Relaxed surfaces of Th2Ir2In (P4/mbm)

Miller indices refer to the conventional cell with roughly a = 7.8 Å, c = 3.8 Å. A slab's termination, or an adsorbate's site, needn't be the most stable one. Unless it was free, the lattice is the bulk crystal's, which may come from another functional.

A (201) slab with O added as an adsorbate (In6Ir12OTh12), relaxed in RPBE with the first 16 atoms held:
31
Lattice="7.9097 0 0 0 10.9783 0 0 0 22.5748" pbc="T T F"
Ir 6.648 0.615 6.977
Th 5.188 3.081 6.972
Ir 5.217 6.104 6.977
Th 6.677 8.57 6.972
In 0.029 5.263 7.24
In 3.926 10.752 7.24
Th 1.281 2 7.798
Th 2.674 7.489 7.798
Ir 2.838 4.421 7.861
Ir 1.117 9.91 7.861
Ir 6.833 3.145 9.277
Ir 5.032 8.634 9.277
Th 6.484 0.16 9.694
Th 5.381 5.649 9.694
In 3.955 2.43 10.037
In 0 7.919 10.037
Th 1.43 4.736 10.393
Th 2.53 10.179 10.408
Ir 1.119 1.788 10.727
Ir 2.85 7.211 10.797
Ir 6.797 5.711 12.106
Ir 5.106 0.455 12.193
Th 6.614 2.864 12.279
Th 5.347 8.364 12.442
In 3.961 5.134 12.818
In 7.894 10.737 12.917
Th 2.724 1.822 13.098
Ir 1.29 4.216 13.114
Ir 2.677 9.833 13.091
Th 1.052 7.395 13.227
O 7.097 8.363 13.818
